Relaxed surfaces of Hf3Zn3N (Fd-3m)

Miller indices refer to the conventional cell with roughly a = 11.9 Å. A slab's termination, or an adsorbate's site, needn't be the most stable one. Unless it was free, the lattice is the bulk crystal's, which may come from another functional.

A (111) slab (24 Hf, 8 N and 24 Zn atoms), relaxed in RPBE with the first 43 atoms held:
56
Lattice="8.585 0 0 -4.2925 7.4349 0 0 0 29.0193" pbc="T T F"
N -2.146 6.196 6.577
Zn 2.146 3.717 7.189
Hf 2.146 0.535 7.625
Hf -0.609 5.308 7.625
Hf 4.902 5.308 7.625
Zn 5.076 0.452 7.769
Zn 7.802 0.452 7.769
Zn 6.439 2.813 7.769
Hf 0.558 2.801 9.335
Hf 3.734 2.801 9.335
Hf 2.146 5.551 9.335
N 2.146 1.239 9.755
Zn 6.439 1.239 9.755
N 0 4.957 9.755
N 4.293 4.957 9.755
Hf -2.146 4.362 10.175
Hf -3.734 7.112 10.175
Hf -0.558 7.112 10.175
Zn -0.729 2.057 11.805
Zn 5.022 2.057 11.805
Zn 2.146 7.038 11.805
Hf 2.146 1.884 11.927
Hf 0.558 4.634 11.927
Hf 3.734 4.634 11.927
Zn -2.146 6.196 12.401
Zn 0 0 13.26
Zn 4.293 0 13.26
Zn -2.146 3.717 13.26
N 2.146 3.717 13.26
Zn 6.439 1.239 14.119
Hf 0.558 2.801 14.592
Hf 3.734 2.801 14.592
Hf 2.146 5.551 14.592
Zn 2.146 0.397 14.714
Zn -0.729 5.378 14.714
Zn 5.022 5.378 14.714
Hf 4.851 0.322 16.344
Hf 8.027 0.322 16.344
Hf 6.439 3.073 16.344
N 0 2.478 16.764
N 4.293 2.478 16.764
Zn -2.146 6.196 16.764
N 2.146 6.196 16.764
Hf 2.146 1.896 17.16
Hf 0.568 4.628 17.16
Hf 3.724 4.628 17.16
Zn -2.146 4.544 18.829
Zn -3.577 7.022 18.829
Zn -0.716 7.022 18.829
Hf -0.577 2.145 18.921
Hf 4.869 2.145 18.921
Hf 2.146 6.862 18.921
Zn 2.146 3.717 19.46
Zn 2.146 1.296 20.07
Zn 0.049 4.928 20.07
Zn 4.244 4.928 20.07

A (111) slab (24 Hf, 8 N and 24 Zn atoms), relaxed in RPBE with the first 45 atoms held:
56
Lattice="8.585 0 0 -4.2925 7.4349 0 0 0 29.0193" pbc="T T F"
Zn 2.146 1.293 6.435
Zn 0.046 4.93 6.435
Zn 4.246 4.93 6.435
Zn 2.146 3.717 7.046
Hf -0.578 2.145 7.596
Hf 4.87 2.145 7.596
Hf 2.146 6.863 7.596
Zn -2.146 4.543 7.686
Zn -3.578 7.022 7.686
Zn -0.715 7.022 7.686
Hf 2.146 1.884 9.335
Hf 0.558 4.634 9.335
Hf 3.734 4.634 9.335
N 0 2.478 9.755
N 4.293 2.478 9.755
Zn -2.146 6.196 9.755
N 2.146 6.196 9.755
Hf 4.851 0.322 10.175
Hf 8.027 0.322 10.175
Hf 6.439 3.073 10.175
Zn 2.146 0.397 11.805
Zn -0.729 5.378 11.805
Zn 5.022 5.378 11.805
Hf 0.558 2.801 11.927
Hf 3.734 2.801 11.927
Hf 2.146 5.551 11.927
Zn 6.439 1.239 12.401
Zn 0 0 13.26
Zn 4.293 0 13.26
Zn -2.146 3.717 13.26
N 2.146 3.717 13.26
Zn -2.146 6.196 14.119
Hf 2.146 1.884 14.592
Hf 0.558 4.634 14.592
Hf 3.734 4.634 14.592
Zn -0.729 2.057 14.714
Zn 5.022 2.057 14.714
Zn 2.146 7.038 14.714
Hf -2.146 4.362 16.344
Hf -3.734 7.112 16.344
Hf -0.558 7.112 16.344
N 2.146 1.239 16.764
Zn 6.439 1.239 16.764
N 0 4.957 16.764
N 4.293 4.957 16.764
Hf 0.583 2.815 17.22
Hf 3.709 2.815 17.22
Hf 2.146 5.522 17.22
Zn 5.075 0.452 18.747
Zn 7.802 0.452 18.747
Zn 6.439 2.814 18.747
Hf 2.146 0.533 18.898
Hf -0.611 5.31 18.898
Hf 4.904 5.31 18.898
Zn 2.146 3.717 19.373
N -2.146 6.196 19.951

A (111) slab with O added as an adsorbate (24 Hf, 8 N, 1 O and 24 Zn atoms), relaxed in RPBE with the first 43 atoms held:
57
Lattice="8.585 0 0 -4.2925 7.4349 0 0 0 29.0193" pbc="T T F"
N -2.146 6.196 6.577
Zn 2.146 3.717 7.189
Hf 2.146 0.535 7.625
Hf -0.609 5.308 7.625
Hf 4.902 5.308 7.625
Zn 5.076 0.452 7.769
Zn 7.802 0.452 7.769
Zn 6.439 2.813 7.769
Hf 0.558 2.801 9.335
Hf 3.734 2.801 9.335
Hf 2.146 5.551 9.335
N 2.146 1.239 9.755
Zn 6.439 1.239 9.755
N 0 4.957 9.755
N 4.293 4.957 9.755
Hf -2.146 4.362 10.175
Hf -3.734 7.112 10.175
Hf -0.558 7.112 10.175
Zn -0.729 2.057 11.805
Zn 5.022 2.057 11.805
Zn 2.146 7.038 11.805
Hf 2.146 1.884 11.927
Hf 0.558 4.634 11.927
Hf 3.734 4.634 11.927
Zn -2.146 6.196 12.401
Zn 0 0 13.26
Zn 4.293 0 13.26
Zn -2.146 3.717 13.26
N 2.146 3.717 13.26
Zn 6.439 1.239 14.119
Hf 0.558 2.801 14.592
Hf 3.734 2.801 14.592
Hf 2.146 5.551 14.592
Zn 2.146 0.397 14.714
Zn -0.729 5.378 14.714
Zn 5.022 5.378 14.714
Hf 4.851 0.322 16.344
Hf 8.027 0.322 16.344
Hf 6.439 3.073 16.344
N 0 2.478 16.764
N 4.293 2.478 16.764
Zn -2.146 6.196 16.764
N 2.146 6.196 16.764
Hf 2.146 1.879 17.137
Hf 0.554 4.637 17.137
Hf 3.738 4.636 17.137
Zn -2.147 4.579 18.79
Zn -3.547 7.003 18.79
Zn -0.747 7.004 18.79
Hf -0.575 2.146 18.919
Hf 4.867 2.146 18.92
Hf 2.146 6.859 18.92
Zn 2.146 3.717 19.417
O 6.439 1.238 19.941
Zn 2.145 1.32 20.001
Zn 0.07 4.915 20.001
Zn 4.221 4.915 20.002

A (111) slab with CO added as an adsorbate (1 C, 24 Hf, 8 N, 1 O and 24 Zn atoms), relaxed in RPBE with the first 43 atoms held:
58
Lattice="8.585 0 0 -4.2925 7.4349 0 0 0 29.0193" pbc="T T F"
N -2.146 6.196 6.577
Zn 2.146 3.717 7.189
Hf 2.146 0.535 7.625
Hf -0.609 5.308 7.625
Hf 4.902 5.308 7.625
Zn 5.076 0.452 7.769
Zn 7.802 0.452 7.769
Zn 6.439 2.813 7.769
Hf 0.558 2.801 9.335
Hf 3.734 2.801 9.335
Hf 2.146 5.551 9.335
N 2.146 1.239 9.755
Zn 6.439 1.239 9.755
N 0 4.957 9.755
N 4.293 4.957 9.755
Hf -2.146 4.362 10.175
Hf -3.734 7.112 10.175
Hf -0.558 7.112 10.175
Zn -0.729 2.057 11.805
Zn 5.022 2.057 11.805
Zn 2.146 7.038 11.805
Hf 2.146 1.884 11.927
Hf 0.558 4.634 11.927
Hf 3.734 4.634 11.927
Zn -2.146 6.196 12.401
Zn 0 0 13.26
Zn 4.293 0 13.26
Zn -2.146 3.717 13.26
N 2.146 3.717 13.26
Zn 6.439 1.239 14.119
Hf 0.558 2.801 14.592
Hf 3.734 2.801 14.592
Hf 2.146 5.551 14.592
Zn 2.146 0.397 14.714
Zn -0.729 5.378 14.714
Zn 5.022 5.378 14.714
Hf 4.851 0.322 16.344
Hf 8.027 0.322 16.344
Hf 6.439 3.073 16.344
N 0 2.478 16.764
N 4.293 2.478 16.764
Zn -2.146 6.196 16.764
N 2.146 6.196 16.764
Hf 2.146 1.874 17.168
Hf 0.565 4.624 17.187
Hf 3.727 4.624 17.186
Zn -2.149 4.621 18.751
Zn -3.553 7.02 18.787
Zn -0.743 7.018 18.785
Hf -0.601 2.159 18.96
Hf 4.888 2.16 18.961
Hf 2.144 6.887 18.969
Zn 2.143 3.696 19.442
Zn 2.147 1.318 20.034
Zn 0.088 4.944 20.031
Zn 4.197 4.947 20.029
C 6.437 1.06 20.26
O 6.43 2.323 20.681

A (111) slab with NZn3 beyond the crystal's formula (24 Hf, 9 N and 27 Zn atoms), relaxed in r2SCAN:
60
Lattice="8.4437 0 0 -4.2218 7.3124 0 0 0 28.7885" pbc="T T F"
Zn 0.069 2.477 7.775
Zn 4.153 2.477 7.775
Zn 2.111 6.014 7.775
N -2.111 6.094 7.77
Zn 2.111 3.656 8.296
Hf 2.111 0.562 8.726
Hf -0.569 5.203 8.726
Hf 4.79 5.203 8.726
Zn 4.977 0.436 8.958
Zn 7.689 0.436 8.958
Zn 6.333 2.785 8.958
Hf 0.525 2.74 10.555
Hf 3.697 2.74 10.555
Hf 2.111 5.488 10.555
N 2.111 1.211 10.914
N -0.007 4.879 10.914
N 4.228 4.879 10.914
Zn 6.333 1.219 10.984
Hf -2.111 4.284 11.335
Hf -3.679 6.999 11.335
Hf -0.543 6.999 11.335
Zn -0.727 2.018 12.978
Zn 4.949 2.018 12.978
Zn 2.111 6.933 12.978
Hf 2.111 1.849 13.087
Hf 0.546 4.56 13.087
Hf 3.676 4.56 13.087
Zn -2.111 6.094 13.545
Zn 0 0 14.394
Zn 4.222 0 14.394
Zn -2.111 3.656 14.394
N 2.111 3.656 14.394
Zn 6.333 1.219 15.243
Hf 0.546 2.753 15.702
Hf 3.676 2.753 15.702
Hf 2.111 5.463 15.702
Zn 2.111 0.379 15.811
Zn -0.727 5.295 15.811
Zn 4.949 5.295 15.811
Hf 4.765 0.314 17.454
Hf 7.9 0.314 17.454
Hf 6.333 3.029 17.454
Zn -2.111 6.094 17.804
N -0.007 2.434 17.874
N 4.228 2.434 17.874
N 2.111 6.101 17.874
Hf 2.111 1.825 18.233
Hf 0.525 4.572 18.233
Hf 3.697 4.572 18.233
Zn -2.111 4.528 19.83
Zn -3.467 6.877 19.83
Zn -0.755 6.877 19.83
Hf -0.569 2.109 20.062
Hf 4.79 2.109 20.062
Hf 2.111 6.75 20.062
Zn 2.111 3.656 20.492
N 6.333 1.219 21.019
Zn 2.111 1.299 21.013
Zn 0.069 4.835 21.013
Zn 4.153 4.835 21.013

A (111) slab with N2Zn8 beyond the crystal's formula (48 Hf, 18 N and 56 Zn atoms), relaxed in r2SCAN:
122
Lattice="8.4437 0 0 0 14.6249 0 0 0 30.4364" pbc="T T F"
Zn 2.111 6.097 7.84
Zn 2.111 3.603 8.545
Zn 4.265 7.341 8.546
Zn 8.401 7.341 8.546
Zn 0.074 0.036 8.601
Zn 4.148 0.036 8.601
N 6.333 3.66 8.594
Zn 6.333 10.881 8.602
N 2.111 10.965 8.594
Zn 2.111 1.244 9.116
Zn 6.333 8.502 9.112
Hf 6.333 5.448 9.545
Hf 0.559 10.088 9.549
Hf 3.663 10.088 9.549
Hf 4.799 2.753 9.553
Hf 7.867 2.753 9.553
Hf 2.111 12.742 9.558
Zn 6.333 0.341 9.783
Zn 0.696 5.275 9.827
Zn 3.526 5.275 9.827
Zn 2.111 7.734 9.829
Zn 4.978 12.622 9.786
Zn 7.688 12.622 9.786
Hf 0.525 0.3 11.374
Hf 3.697 0.3 11.374
Hf 2.111 3.033 11.373
Hf 4.756 7.625 11.369
Hf 7.909 7.625 11.369
Hf 6.333 10.367 11.371
N 4.231 2.432 11.742
N 8.434 2.432 11.742
N 6.333 6.089 11.742
N 0.002 9.762 11.739
N 4.22 9.762 11.739
N 2.111 13.398 11.739
Zn 2.111 6.094 11.788
Zn 6.333 13.404 11.813
Hf 6.333 1.838 12.165
Hf 4.77 4.554 12.167
Hf 7.895 4.554 12.167
Hf 2.111 9.177 12.17
Hf 0.545 11.877 12.168
Hf 3.677 11.877 12.168
Zn 2.111 4.496 13.798
Zn 0.727 6.891 13.798
Zn 3.495 6.891 13.798
Zn 6.333 11.806 13.804
Zn 4.948 14.206 13.803
Zn 7.718 14.206 13.803
Hf 0.546 2.127 13.91
Hf 3.676 2.127 13.91
Hf 6.333 6.718 13.906
Hf 4.773 9.426 13.904
Hf 7.893 9.426 13.904
Hf 2.111 14.046 13.908
Zn 6.333 3.654 14.371
Zn 2.111 10.971 14.382
N 2.111 1.219 15.218
Zn 6.333 1.219 15.218
Zn 4.223 4.873 15.214
Zn 8.443 4.873 15.214
Zn 2.111 8.531 15.218
N 6.333 8.531 15.218
Zn 4.223 12.189 15.223
Zn 8.443 12.189 15.223
Zn 2.111 6.091 16.054
Zn 6.333 13.408 16.066
Hf 0.546 0.311 16.526
Hf 3.676 0.311 16.526
Hf 2.111 3.017 16.529
Hf 4.773 7.636 16.532
Hf 7.893 7.636 16.532
Hf 6.333 10.345 16.53
Zn 4.948 2.856 16.633
Zn 7.718 2.856 16.633
Zn 6.333 5.256 16.633
Zn 0.727 10.171 16.638
Zn 3.495 10.171 16.638
Zn 2.111 12.567 16.639
Hf 6.333 0.6 18.272
Hf 0.545 5.186 18.268
Hf 3.677 5.186 18.268
Hf 2.111 7.885 18.266
Hf 4.77 12.508 18.27
Hf 7.895 12.508 18.27
Zn 6.333 3.659 18.623
Zn 2.111 10.968 18.648
N 4.231 0.005 18.694
N 8.434 0.005 18.694
N 2.111 3.664 18.697
N 0.002 7.3 18.697
N 4.22 7.3 18.697
N 6.333 10.974 18.694
Hf 0.525 2.138 19.063
Hf 3.697 2.138 19.063
Hf 6.333 6.695 19.066
Hf 4.756 9.438 19.068
Hf 7.909 9.438 19.068
Hf 2.111 14.029 19.063
Zn 2.111 9.328 20.608
Zn 0.696 11.787 20.61
Zn 3.526 11.787 20.61
Zn 6.333 2.097 20.654
Zn 4.978 4.441 20.65
Zn 7.688 4.441 20.65
Hf 2.111 4.32 20.878
Hf 0.559 6.975 20.887
Hf 3.663 6.975 20.887
Hf 6.333 11.615 20.891
Hf 4.799 14.309 20.883
Hf 7.867 14.309 20.883
Zn 2.111 1.194 21.32
Zn 6.333 8.561 21.325
Zn 0.074 2.402 21.835
Zn 4.148 2.402 21.835
N 2.111 6.097 21.842
Zn 6.333 6.182 21.835
N 6.333 13.402 21.843
Zn 4.265 9.721 21.89
Zn 8.401 9.721 21.89
Zn 2.111 13.46 21.891
Zn 2.111 10.965 22.596

A (111) slab with Zn6 beyond the crystal's formula (48 Hf, 16 N and 54 Zn atoms), relaxed in r2SCAN:
118
Lattice="8.4437 0 0 0 14.6249 0 0 0 28.7885" pbc="T T F"
Zn 2.111 13.353 7.742
Zn 4.313 2.415 7.758
Zn 8.352 2.415 7.758
Zn 6.333 6.012 7.773
N 2.111 6.095 7.768
Zn 0.038 9.838 7.756
Zn 4.184 9.838 7.756
Zn 6.333 3.639 8.29
Zn 2.111 10.991 8.286
Hf 0.57 5.188 8.716
Hf 3.652 5.188 8.716
Hf 2.111 7.884 8.705
Hf 6.333 0.547 8.811
Hf 4.782 12.528 8.804
Hf 7.883 12.528 8.804
Zn 0.723 0.408 8.947
Zn 3.499 0.408 8.947
Zn 2.111 2.762 8.948
Zn 4.973 7.759 8.939
Zn 7.692 7.759 8.939
Zn 6.333 10.158 8.935
Hf 6.333 5.473 10.534
Hf 0.528 10.072 10.54
Hf 3.693 10.072 10.54
Hf 4.759 2.728 10.561
Hf 7.906 2.728 10.561
Hf 2.111 12.802 10.568
N 0.007 4.874 10.901
N 4.215 4.874 10.901
N 2.111 8.528 10.891
N 4.241 12.202 10.938
N 8.425 12.202 10.938
Zn 2.111 1.207 10.97
N 6.333 1.191 10.953
Zn 6.333 8.544 10.956
Hf 2.111 4.278 11.32
Hf 0.551 6.993 11.313
Hf 3.671 6.993 11.313
Hf 6.333 11.604 11.396
Hf 4.758 14.316 11.406
Hf 7.908 14.316 11.406
Zn 6.333 6.932 12.95
Zn 0.73 2.017 12.982
Zn 3.492 2.017 12.982
Zn 4.95 9.33 12.958
Zn 7.716 9.33 12.958
Zn 2.111 14.25 12.99
Hf 6.333 1.842 13.113
Hf 4.77 4.552 13.072
Hf 7.896 4.552 13.072
Hf 2.111 9.17 13.061
Hf 0.546 11.878 13.099
Hf 3.675 11.878 13.099
Zn 2.111 6.087 13.526
Zn 6.333 13.412 13.586
Zn 0.007 0.005 14.426
Zn 4.215 0.005 14.426
Zn 2.111 3.656 14.394
N 6.333 3.656 14.394
Zn 0.007 7.308 14.362
Zn 4.215 7.308 14.362
N 2.111 10.969 14.394
Zn 6.333 10.969 14.394
Zn 6.333 8.526 15.202
Zn 2.111 1.225 15.262
Hf 4.77 2.76 15.717
Hf 7.896 2.76 15.717
Hf 6.333 5.47 15.675
Hf 0.546 10.059 15.69
Hf 3.675 10.059 15.69
Hf 2.111 12.767 15.727
Zn 6.333 0.38 15.839
Zn 0.73 5.296 15.807
Zn 3.492 5.296 15.807
Zn 2.111 7.687 15.799
Zn 4.95 12.607 15.83
Zn 7.716 12.607 15.83
Hf 4.758 7.621 17.382
Hf 7.908 7.621 17.382
Hf 6.333 10.333 17.392
Hf 0.551 0.319 17.476
Hf 3.671 0.319 17.476
Hf 2.111 3.035 17.468
Zn 2.111 6.106 17.819
N 6.333 6.122 17.836
Zn 6.333 13.394 17.833
N 0.007 2.438 17.888
N 4.215 2.438 17.888
N 4.241 9.735 17.85
N 8.425 9.735 17.85
N 2.111 13.41 17.898
Hf 4.759 4.584 18.227
Hf 7.906 4.584 18.227
Hf 2.111 9.135 18.221
Hf 0.528 11.866 18.249
Hf 3.693 11.866 18.249
Hf 6.333 1.84 18.254
Zn 2.111 4.55 19.841
Zn 0.723 6.905 19.842
Zn 3.499 6.905 19.842
Zn 4.973 14.179 19.849
Zn 7.692 14.179 19.849
Zn 6.333 11.78 19.853
Hf 6.333 6.766 19.978
Hf 4.782 9.41 19.984
Hf 7.883 9.41 19.984
Hf 0.57 2.125 20.073
Hf 3.652 2.125 20.073
Hf 2.111 14.054 20.083
Zn 6.333 3.673 20.499
Zn 2.111 10.946 20.503
N 2.111 1.217 21.021
Zn 6.333 1.3 21.015
Zn 4.313 4.898 21.03
Zn 8.352 4.898 21.03
Zn 2.111 8.585 21.046
Zn 0.038 12.099 21.032
Zn 4.184 12.099 21.032

A (111) slab with NZn5 beyond the crystal's formula (24 Hf, 9 N and 29 Zn atoms), relaxed in r2SCAN:
62
Lattice="8.4437 0 0 -4.2218 7.3124 0 0 0 30.4364" pbc="T T F"
Zn -2.111 6.094 7.847
Zn 4.268 0.027 8.552
Zn 8.398 0.027 8.552
Zn 6.333 3.603 8.552
N 2.111 3.656 8.593
Zn 6.333 1.219 9.105
Hf 0.564 2.763 9.548
Hf 3.658 2.763 9.548
Hf 2.111 5.442 9.548
Zn 2.111 0.419 9.83
Zn -0.693 5.275 9.83
Zn 4.914 5.275 9.83
Hf 4.758 0.31 11.366
Hf 7.908 0.31 11.366
Hf 6.333 3.037 11.366
N 0.005 2.44 11.739
N 4.217 2.44 11.739
N 2.111 6.088 11.739
Zn -2.111 6.094 11.791
Hf 2.111 1.857 12.177
Hf 0.552 4.556 12.177
Hf 3.67 4.556 12.177
Zn -2.111 4.496 13.8
Zn -3.494 6.892 13.8
Zn -0.728 6.892 13.8
Hf -0.551 2.119 13.903
Hf 4.773 2.119 13.903
Hf 2.111 6.73 13.903
Zn 2.111 3.656 14.383
Zn 2.111 1.219 15.218
N 6.333 1.219 15.218
Zn 0 4.875 15.218
Zn 4.222 4.875 15.218
Zn -2.111 6.094 16.054
Hf 4.773 0.318 16.533
Hf 7.893 0.318 16.533
Hf 6.333 3.02 16.533
Zn 0.728 2.858 16.636
Zn 3.494 2.858 16.636
Zn 2.111 5.254 16.636
Hf 2.111 0.581 18.26
Hf -0.552 5.194 18.26
Hf 4.774 5.194 18.26
Zn 2.111 3.656 18.645
N -2.111 3.662 18.697
N -4.217 7.31 18.697
N -0.005 7.31 18.697
Hf -0.536 2.128 19.07
Hf 4.758 2.128 19.07
Hf 2.111 6.713 19.07
Zn 2.111 2.018 20.607
Zn 0.693 4.475 20.607
Zn 3.529 4.475 20.607
Hf -2.111 4.307 20.889
Hf -3.658 6.987 20.889
Hf -0.564 6.987 20.889
Zn 6.333 1.219 21.331
N -2.111 6.094 21.844
Zn -0.046 2.411 21.885
Zn 4.268 2.411 21.885
Zn 2.111 6.147 21.885
Zn 2.111 3.656 22.589

A (111) slab with Zn8 beyond the crystal's formula (48 Hf, 16 N and 56 Zn atoms), relaxed in r2SCAN:
120
Lattice="8.4437 0 0 0 14.6249 0 0 0 30.4364" pbc="T T F"
Zn 0 12.213 7.842
Zn 0 0.066 8.528
Zn 2.171 10.984 8.534
Zn 6.273 10.984 8.534
Zn 2.071 3.58 8.582
Zn 6.373 3.58 8.582
N 0 7.306 8.588
Zn 4.222 7.396 8.603
Zn 0 2.414 9.108
Zn 4.222 9.785 9.102
Hf 0 5.525 9.536
Hf 1.552 8.195 9.54
Hf 6.892 8.195 9.54
Hf 2.691 0.91 9.629
Hf 5.753 0.91 9.629
Hf 4.222 12.837 9.626
Zn 4.222 3.266 9.763
Zn 2.862 5.651 9.773
Zn 5.582 5.651 9.773
Zn 0 10.569 9.811
Zn 1.43 13.032 9.824
Zn 7.013 13.032 9.824
Hf 0 0.619 11.369
Hf 1.576 3.34 11.369
Hf 6.867 3.34 11.369
Hf 4.222 7.937 11.367
Hf 2.65 10.662 11.363
Hf 5.794 10.662 11.363
N 0 4.879 11.723
N 2.104 8.52 11.731
N 6.34 8.52 11.731
N 2.134 1.211 11.76
N 6.31 1.211 11.76
Zn 4.222 4.866 11.791
Zn 0 12.192 11.783
N 4.222 12.209 11.753
Hf 1.564 6.402 12.145
Hf 6.88 6.402 12.145
Hf 0 9.112 12.145
Hf 4.222 1.822 12.231
Hf 2.662 13.729 12.229
Hf 5.782 13.729 12.229
Zn 2.838 4.081 13.794
Zn 5.605 4.081 13.794
Zn 4.222 6.47 13.791
Zn 1.383 11.385 13.795
Zn 7.061 11.385 13.795
Zn 0 13.784 13.798
Hf 1.553 1.53 13.916
Hf 6.89 1.53 13.916
Hf 0 4.247 13.901
Hf 2.65 8.849 13.902
Hf 5.794 8.849 13.902
Hf 4.222 11.545 13.906
Zn 4.222 0.01 14.407
Zn 0 7.301 14.362
N 0 2.464 15.222
Zn 4.222 2.455 15.241
Zn 2.111 6.094 15.218
Zn 6.333 6.094 15.218
Zn 0 9.732 15.195
N 4.222 9.723 15.214
Zn 2.111 13.406 15.218
Zn 6.333 13.406 15.218
Zn 0 12.178 16.03
Zn 4.222 4.886 16.074
Hf 0 0.642 16.53
Hf 1.572 3.338 16.535
Hf 6.872 3.338 16.535
Hf 4.222 7.94 16.535
Hf 2.668 10.657 16.52
Hf 5.775 10.657 16.52
Zn 2.839 0.802 16.641
Zn 5.604 0.802 16.641
Zn 0 5.717 16.645
Zn 1.384 8.106 16.642
Zn 7.06 8.106 16.642
Zn 4.222 13.028 16.638
Hf 0 10.365 18.206
Hf 1.56 13.084 18.207
Hf 6.884 13.084 18.207
Hf 4.222 3.075 18.291
Hf 2.658 5.786 18.291
Hf 5.786 5.786 18.291
Zn 0 7.321 18.646
N 2.118 3.668 18.706
N 6.326 3.668 18.706
N 4.222 7.308 18.714
N 2.088 10.976 18.676
N 6.356 10.976 18.676
N 0 14.603 18.684
Zn 4.222 14.621 18.654
Hf 1.572 1.526 19.074
Hf 6.872 1.526 19.074
Hf 0 4.25 19.07
Hf 2.645 8.848 19.067
Hf 5.798 8.848 19.067
Hf 4.222 11.568 19.068
Zn 4.222 1.618 20.626
Zn 2.791 13.78 20.612
Zn 5.652 13.78 20.612
Zn 1.36 6.536 20.664
Zn 7.084 6.536 20.664
Zn 0 8.921 20.674
Hf 1.531 11.277 20.808
Hf 6.913 11.277 20.808
Hf 0 13.976 20.81
Hf 2.67 3.992 20.897
Hf 5.774 3.992 20.897
Hf 4.222 6.663 20.9
Zn 0 2.403 21.334
Zn 4.222 9.774 21.329
Zn 0 4.792 21.834
N 4.222 4.881 21.848
Zn 2.051 1.204 21.902
Zn 6.393 1.204 21.902
Zn 2.151 8.607 21.854
Zn 6.293 8.607 21.854
Zn 4.222 12.121 21.909
Zn 4.222 14.599 22.595

A (111) slab with Hf3Zn6 beyond the crystal's formula (24 Hf, 7 N and 27 Zn atoms), relaxed in r2SCAN:
58
Lattice="8.4437 0 0 -4.2218 7.3124 0 0 0 28.7885" pbc="T T F"
Zn 4.271 0.029 7.743
Zn 8.394 0.029 7.743
Zn 6.333 3.599 7.743
Zn 6.333 1.219 8.284
Hf 0.566 2.764 8.794
Hf 3.656 2.764 8.794
Hf 2.111 5.44 8.794
Zn 2.111 0.391 8.923
Zn -0.716 5.289 8.923
Zn 4.938 5.289 8.923
Hf 4.761 0.311 10.548
Hf 7.904 0.311 10.548
Hf 6.333 3.033 10.548
N 0.02 2.449 10.928
N 4.202 2.449 10.928
Zn -2.111 6.094 10.937
N 2.111 6.071 10.928
Hf 2.111 1.846 11.381
Hf 0.543 4.562 11.381
Hf 3.679 4.562 11.381
Zn -2.111 4.5 12.963
Zn -3.491 6.89 12.963
Zn -0.731 6.89 12.963
Hf -0.547 2.121 13.086
Hf 4.769 2.121 13.086
Hf 2.111 6.726 13.086
Zn 2.111 3.656 13.566
Zn 2.111 1.219 14.394
N 6.333 1.219 14.394
Zn 0 4.875 14.394
Zn 4.222 4.875 14.394
Zn -2.111 6.094 15.222
Hf 4.769 0.316 15.703
Hf 7.896 0.316 15.703
Hf 6.333 3.024 15.703
Zn 0.731 2.859 15.826
Zn 3.491 2.859 15.826
Zn 2.111 5.25 15.826
Hf 2.111 0.592 17.408
Hf -0.543 5.188 17.408
Hf 4.765 5.188 17.408
N -2.111 3.679 17.86
Zn 2.111 3.656 17.851
N -4.202 7.301 17.86
N -0.02 7.301 17.86
Hf -0.539 2.126 18.24
Hf 4.761 2.126 18.24
Hf 2.111 6.717 18.24
Zn 2.111 2.046 19.866
Zn 0.716 4.461 19.866
Zn 3.505 4.461 19.866
Hf -2.111 4.31 19.995
Hf -3.656 6.986 19.995
Hf -0.566 6.986 19.995
Zn 6.333 1.219 20.504
Zn -0.049 2.409 21.046
Zn 4.271 2.409 21.046
Zn 2.111 6.151 21.046
